Relaxed structures from a DFT study of CH2F2 adsorbed on bare α-Al2O3(0001)

They can include metastable forms and reference structures, such as a clean host or a free molecule. Learned potentials proposed many of the starting structures, and made any amorphous part.

A slab (Al56CF2H2O84), relaxed in r2SCAN+rVV10 with the first 35 atoms held:
145
Lattice="12.5758 0 0 -6.2879 10.891 0 0 0 24" pbc="T T F"
Al 0.001 0 5
Al 8.085 1.556 5
Al 3.594 3.112 5
Al -0.897 4.668 5
Al 7.187 6.224 5
Al 2.696 7.78 5
Al -1.796 9.335 5
O 11.002 0.59 5.137
O 1.299 1.069 5.137
O 3.871 1.453 5.137
O 6.511 2.146 5.137
O 9.383 2.625 5.137
O -0.621 3.009 5.137
O 2.019 3.702 5.137
O 4.892 4.181 5.137
O 7.464 4.565 5.137
O -2.472 5.258 5.137
O 0.401 5.737 5.137
O 2.972 6.121 5.137
O 5.612 6.814 5.137
O -4.091 7.293 5.137
O -1.519 7.677 5.137
O 1.121 8.369 5.137
O 3.994 8.848 5.137
O 6.565 9.233 5.137
O -3.37 9.925 5.137
O -0.498 10.404 5.137
O 2.074 10.789 5.137
Al 5.391 1.038 6.002
Al 0.899 2.594 6.002
Al 8.984 4.149 6.002
Al 4.492 5.705 6.002
Al 0.001 7.261 6.002
Al -4.49 8.817 6.002
Al 3.594 10.373 6.002
Al 2.696 0.521 6.284
Al 10.782 2.075 6.284
Al 6.288 3.631 6.284
Al 1.797 5.185 6.284
Al -2.694 6.742 6.284
Al 5.391 8.298 6.283
Al 0.898 9.854 6.284
O 4.278 0.061 7.283
O 6.795 0.56 7.285
O 9.591 0.935 7.285
O -0.217 1.617 7.28
O 2.302 2.116 7.278
O 5.103 2.49 7.282
O 7.87 3.174 7.284
O 10.38 3.675 7.279
O 0.612 4.046 7.278
O 3.383 4.734 7.278
O 5.896 5.23 7.282
O 8.695 5.602 7.283
O -1.115 6.283 7.284
O 1.402 6.784 7.281
O 4.204 7.161 7.285
O 6.972 7.842 7.281
O -3.088 8.34 7.282
O -0.287 8.712 7.281
O 2.481 9.398 7.284
O 4.996 9.897 7.282
O -4.776 10.265 7.277
Al 0.009 0.002 8.171
Al 8.083 1.559 8.181
Al 3.591 3.115 8.175
Al -0.896 4.662 8.175
Al 7.187 6.227 8.178
Al 2.692 7.777 8.178
Al -1.795 9.335 8.177
Al 5.388 1.038 8.584
Al 0.901 2.594 8.604
Al 8.983 4.152 8.576
Al 4.492 5.705 8.584
Al -0.001 7.257 8.583
Al -4.489 8.818 8.582
Al 3.596 10.373 8.571
O 8.386 0.102 9.493
O 11.168 0.474 9.48
O 1.115 0.959 9.457
O 3.882 1.66 9.479
O 6.687 2.03 9.479
O 9.201 2.541 9.489
O -0.625 3.225 9.457
O 2.207 3.596 9.46
O 4.711 4.09 9.479
O 7.48 4.77 9.485
O -2.31 5.138 9.493
O 0.214 5.641 9.476
O 2.984 6.329 9.48
O 5.787 6.702 9.479
O 8.3 7.202 9.479
O -1.508 7.883 9.479
O 1.292 8.254 9.476
O 3.81 8.767 9.489
O 6.58 9.438 9.48
O -3.2 9.812 9.484
O -0.682 10.311 9.48
Al 2.687 0.534 10.48
Al 10.8 2.081 10.465
Al 6.281 3.631 10.478
Al 1.793 5.169 10.477
Al -2.691 6.744 10.479
Al 5.395 8.302 10.48
Al 0.893 9.849 10.479
Al 0.013 0.016 10.748
Al 8.087 1.559 10.767
Al 3.579 3.11 10.756
Al -0.881 4.656 10.758
Al 7.185 6.229 10.76
Al 2.69 7.769 10.76
Al -1.799 9.34 10.759
O 6.964 0.449 11.624
O 9.617 1.147 11.631
O -0.376 1.547 11.588
O 2.458 2.011 11.616
O 5.107 2.698 11.62
O 7.683 3.082 11.623
O -2.009 3.557 11.646
O 0.631 4.228 11.606
O 3.193 4.635 11.627
O 6.066 5.118 11.623
O 8.706 5.818 11.622
O -1.294 6.183 11.622
O 1.572 6.662 11.623
O 4.216 7.366 11.622
O 6.787 7.752 11.625
O -2.913 8.228 11.624
O -0.28 8.917 11.623
O 2.287 9.296 11.619
O 5.178 9.796 11.623
Al 3.59 10.367 11.647
O -4.769 10.483 11.635
O -2.199 10.863 11.624
Al 8.984 4.157 11.678
Al -4.488 8.821 11.74
Al 5.388 1.04 11.757
Al 4.491 5.705 11.756
Al -0.001 7.258 11.758
Al 0.911 2.596 12.009
H -1.422 2.48 13.642
F 0.61 2.494 13.891
H 11.949 0.908 14.19
C -0.705 1.987 14.297
F -0.823 2.354 15.569

A slab (Al56CF2H2O84), relaxed in r2SCAN+rVV10 with the first 35 atoms held:
145
Lattice="12.5758 0 0 -6.2879 10.891 0 0 0 24" pbc="T T F"
Al 0.001 0 5
Al 8.085 1.556 5
Al 3.594 3.112 5
Al -0.897 4.668 5
Al 7.187 6.224 5
Al 2.696 7.78 5
Al -1.796 9.335 5
O 11.002 0.59 5.137
O 1.299 1.069 5.137
O 3.871 1.453 5.137
O 6.511 2.146 5.137
O 9.383 2.625 5.137
O -0.621 3.009 5.137
O 2.019 3.702 5.137
O 4.892 4.181 5.137
O 7.464 4.565 5.137
O -2.472 5.258 5.137
O 0.401 5.737 5.137
O 2.972 6.121 5.137
O 5.612 6.814 5.137
O -4.091 7.293 5.137
O -1.519 7.677 5.137
O 1.121 8.369 5.137
O 3.994 8.848 5.137
O 6.565 9.233 5.137
O -3.37 9.925 5.137
O -0.498 10.404 5.137
O 2.074 10.789 5.137
Al 5.391 1.038 6.002
Al 0.899 2.594 6.002
Al 8.984 4.149 6.002
Al 4.492 5.705 6.002
Al 0.001 7.261 6.002
Al -4.49 8.817 6.002
Al 3.594 10.373 6.002
Al 2.697 0.519 6.284
Al 10.78 2.074 6.283
Al 6.288 3.63 6.283
Al 1.798 5.186 6.283
Al -2.693 6.744 6.284
Al 5.391 8.299 6.284
Al 0.898 9.855 6.284
O 4.276 0.061 7.278
O 6.793 0.559 7.278
O 9.593 0.938 7.285
O -0.216 1.618 7.281
O 2.296 2.118 7.276
O 5.104 2.491 7.277
O 7.875 3.177 7.279
O 10.386 3.673 7.283
O 0.611 4.046 7.279
O 3.379 4.73 7.279
O 5.898 5.23 7.284
O 8.696 5.602 7.284
O -1.115 6.282 7.283
O 1.403 6.783 7.282
O 4.205 7.158 7.283
O 6.971 7.842 7.282
O -3.089 8.34 7.282
O -0.286 8.708 7.277
O 2.481 9.398 7.282
O 4.995 9.897 7.282
O -4.779 10.269 7.282
Al 0.001 0.001 8.177
Al 8.078 1.557 8.174
Al 3.593 3.106 8.169
Al -0.893 4.665 8.178
Al 7.189 6.229 8.179
Al 2.694 7.78 8.177
Al -1.791 9.337 8.175
Al 5.388 1.035 8.602
Al 0.901 2.592 8.582
Al 8.985 4.15 8.568
Al 4.491 5.704 8.578
Al 0 7.261 8.582
Al -4.488 8.82 8.582
Al 3.592 10.375 8.581
O 8.374 0.107 9.478
O 11.173 0.477 9.48
O 1.115 0.976 9.479
O 3.867 1.666 9.455
O 6.7 2.04 9.453
O 9.198 2.55 9.496
O -0.606 3.215 9.475
O 2.191 3.589 9.475
O 4.71 4.09 9.47
O 7.485 4.763 9.492
O -2.309 5.139 9.489
O 0.215 5.642 9.477
O 2.986 6.327 9.478
O 5.785 6.694 9.485
O 8.297 7.201 9.477
O -1.507 7.88 9.478
O 1.293 8.256 9.479
O 3.809 8.758 9.479
O 6.577 9.439 9.479
O -3.197 9.813 9.479
O -0.683 10.295 9.46
Al 2.713 0.522 10.477
Al 10.784 2.072 10.479
Al 6.278 3.611 10.456
Al 1.802 5.182 10.473
Al -2.692 6.752 10.477
Al 5.39 8.3 10.476
Al 0.885 9.866 10.477
Al 3.602 3.098 10.746
Al 0.008 0 10.757
Al 8.064 1.547 10.757
Al -0.888 4.667 10.76
Al 7.184 6.223 10.765
Al 2.691 7.784 10.757
Al -1.79 9.352 10.756
O 6.936 0.455 11.608
O 9.595 1.142 11.621
O -0.396 1.522 11.624
O 2.482 2.002 11.626
O 5.124 2.669 11.583
O 7.677 3.077 11.638
O -2.005 3.555 11.619
Al 8.992 4.148 11.616
O 0.629 4.25 11.622
O 3.199 4.626 11.614
O 6.065 5.103 11.631
O 8.707 5.813 11.618
O -1.295 6.192 11.62
O 1.578 6.669 11.62
O 4.214 7.365 11.62
O 6.787 7.749 11.625
O -2.91 8.234 11.62
O -0.277 8.922 11.627
O 2.29 9.308 11.621
O 5.17 9.785 11.621
O -4.762 10.477 11.622
O -2.182 10.871 11.618
Al 4.489 5.704 11.734
Al 0.002 7.262 11.746
Al -4.487 8.818 11.748
Al 3.593 10.374 11.736
Al 0.905 2.59 11.751
Al 5.382 1.033 12.006
H 6.48 3.078 13.488
F 5.479 1.34 13.899
C 5.937 2.658 14.335
F 4.84 3.353 14.616
H 6.5 2.438 15.24

A slab (Al56CF2H2O84), relaxed in r2SCAN+rVV10 with the first 35 atoms held:
145
Lattice="12.5758 0 0 -6.2879 10.891 0 0 0 24" pbc="T T F"
Al 0.001 0 5
Al 8.085 1.556 5
Al 3.594 3.112 5
Al -0.897 4.668 5
Al 7.187 6.224 5
Al 2.696 7.78 5
Al -1.796 9.335 5
O 11.002 0.59 5.137
O 1.299 1.069 5.137
O 3.871 1.453 5.137
O 6.511 2.146 5.137
O 9.383 2.625 5.137
O -0.621 3.009 5.137
O 2.019 3.702 5.137
O 4.892 4.181 5.137
O 7.464 4.565 5.137
O -2.472 5.258 5.137
O 0.401 5.737 5.137
O 2.972 6.121 5.137
O 5.612 6.814 5.137
O -4.091 7.293 5.137
O -1.519 7.677 5.137
O 1.121 8.369 5.137
O 3.994 8.848 5.137
O 6.565 9.233 5.137
O -3.37 9.925 5.137
O -0.498 10.404 5.137
O 2.074 10.789 5.137
Al 5.391 1.038 6.002
Al 0.899 2.594 6.002
Al 8.984 4.149 6.002
Al 4.492 5.705 6.002
Al 0.001 7.261 6.002
Al -4.49 8.817 6.002
Al 3.594 10.373 6.002
Al 2.695 0.52 6.284
Al 10.782 2.074 6.284
Al 6.289 3.631 6.284
Al 1.796 5.186 6.284
Al -2.694 6.742 6.283
Al 5.392 8.299 6.284
Al 0.899 9.855 6.284
O 4.278 0.063 7.283
O 6.791 0.562 7.282
O 9.593 0.934 7.282
O -0.216 1.617 7.279
O 2.301 2.115 7.278
O 5.102 2.494 7.285
O 7.868 3.173 7.282
O 10.381 3.673 7.276
O 0.612 4.047 7.278
O 3.383 4.733 7.279
O 5.894 5.23 7.283
O 8.696 5.601 7.28
O -1.112 6.285 7.28
O 1.406 6.786 7.285
O 4.204 7.158 7.285
O 6.97 7.838 7.284
O -3.088 8.339 7.282
O -0.286 8.713 7.283
O 2.479 9.398 7.282
O 4.996 9.896 7.282
O -4.778 10.264 7.278
Al 0.005 0.002 8.176
Al 8.086 1.557 8.178
Al 3.587 3.113 8.175
Al -0.898 4.662 8.171
Al 7.191 6.221 8.179
Al 2.697 7.785 8.18
Al -1.797 9.336 8.178
Al 5.388 1.04 8.582
Al 0.897 2.591 8.603
Al 8.986 4.147 8.583
Al 4.494 5.705 8.569
Al 0 7.26 8.579
Al -4.491 8.817 8.583
Al 3.597 10.376 8.583
O 8.374 0.103 9.48
O 11.176 0.478 9.48
O 1.114 0.96 9.461
O 3.883 1.663 9.479
O 6.681 2.033 9.482
O 9.199 2.532 9.481
O -0.624 3.222 9.457
O 2.209 3.596 9.455
O 4.707 4.106 9.498
O 7.478 4.771 9.477
O -2.3 5.145 9.477
O 0.218 5.646 9.472
O 2.993 6.319 9.493
O 5.776 6.695 9.49
O 8.3 7.198 9.479
O -1.505 7.883 9.48
O 1.294 8.249 9.487
O 3.806 8.757 9.479
O 6.578 9.436 9.48
O -3.199 9.811 9.481
O -0.682 10.314 9.481
Al 2.682 0.53 10.479
Al 10.797 2.078 10.479
Al 6.292 3.628 10.481
Al 1.787 5.167 10.458
Al -2.689 6.738 10.475
Al 5.393 8.308 10.479
Al 0.899 9.856 10.479
Al -0.889 4.654 10.748
Al 0.007 0.016 10.758
Al 8.092 1.556 10.759
Al 3.573 3.103 10.758
Al 7.196 6.223 10.762
Al 2.692 7.779 10.766
Al -1.8 9.34 10.759
O 6.967 0.45 11.623
O 9.611 1.142 11.624
O -0.386 1.535 11.62
O 2.446 2.01 11.61
O 5.104 2.698 11.623
O 7.689 3.078 11.626
O -2.01 3.558 11.628
O 0.632 4.225 11.585
O 3.187 4.633 11.64
O 6.079 5.111 11.621
Al 4.5 5.704 11.621
O 8.714 5.806 11.624
O -1.292 6.181 11.617
O 1.574 6.659 11.634
O 4.216 7.369 11.621
O 6.79 7.747 11.622
O -2.913 8.225 11.623
O -0.277 8.921 11.622
O 2.296 9.305 11.627
O 5.174 9.79 11.622
O -4.768 10.478 11.629
O -2.201 10.864 11.623
Al 5.39 1.039 11.738
Al -0.002 7.26 11.735
Al -4.489 8.818 11.748
Al 3.597 10.374 11.75
Al 8.99 4.146 11.752
Al 0.891 2.588 12.007
H 1.99 4.634 13.482
F 0.992 2.897 13.9
C 1.451 4.215 14.332
F 0.355 4.91 14.617
H 2.018 3.997 15.235
